Relaxed point defects in TaTi6Pd9 (Fmmm)

Each is one defect in a periodic cell, named by the atoms that it adds and removes. Nearby atoms may have rearranged, and its site needn't be the most stable one. Unless it was free, the lattice is the bulk crystal's, which may come from another functional.

One interstitial H atom (HPd36Ta4Ti24), relaxed in r2SCAN with the lattice free:
65
Lattice="6.4643 0 0 -3.2321 6.5514 0 16.1606 0 23.6209" pbc="T T T"
Ti 0.001 3.244 1.687
Ti 3.233 0.008 1.847
Ti 6.465 0.017 1.769
Ti 3.233 3.268 1.754
Pd 1.6 1.66 3.033
Pd 4.867 1.66 3.033
Pd 1.614 4.888 3.015
Pd 4.852 4.888 3.015
Pd 3.233 0 4.667
Pd 3.233 3.271 4.683
Pd 6.465 3.289 4.676
Pd 3.233 6.537 4.668
Ti 4.852 1.636 6.024
Ti 8.079 1.636 6.024
Ti 4.849 4.913 6.033
Ti 8.082 4.913 6.033
Pd 6.465 0 7.411
Pd 9.697 0.002 7.41
Pd 6.465 3.272 7.415
Pd 9.697 3.272 7.418
Pd 8.081 1.633 9.018
Pd 11.314 1.633 9.018
Pd 4.85 4.916 9.016
Pd 8.08 4.916 9.016
Ti 6.465 3.274 10.228
Ti 9.697 3.275 10.227
Ti 9.697 6.55 10.235
Ti 6.465 6.55 10.235
Pd 8.081 1.648 11.804
Pd 11.314 1.648 11.804
Pd 8.081 4.9 11.804
Pd 11.314 4.9 11.804
Ti 9.697 3.274 13.379
Ti 12.93 3.275 13.381
Ti 6.465 6.55 13.373
Ti 9.697 6.55 13.373
Pd 11.313 1.633 14.589
Pd 14.546 1.633 14.589
Pd 8.082 4.916 14.592
Pd 11.313 4.916 14.592
Pd 12.93 0.002 16.198
Pd 16.162 0 16.197
Pd 9.697 3.272 16.193
Pd 12.93 3.272 16.189
Ti 11.311 1.636 17.584
Ti 14.548 1.636 17.584
Ti 11.314 4.913 17.575
Ti 14.545 4.913 17.575
Pd 19.394 0 18.941
Pd 12.93 3.271 18.925
Pd 16.162 3.289 18.932
Pd 12.93 6.537 18.939
Pd 14.563 1.66 20.574
Pd 17.76 1.66 20.574
Pd 14.549 4.888 20.593
Pd 17.775 4.888 20.593
Ti 16.162 0.017 21.839
Ti 19.394 0.008 21.76
Ti 16.162 3.244 21.92
Ti 19.394 3.268 21.854
Ta 17.945 1.542 23.614
Ta 20.843 1.542 23.614
H 16.162 4.156 23.614
Ta 14.4 4.995 23.614
Ta 17.924 4.995 23.614
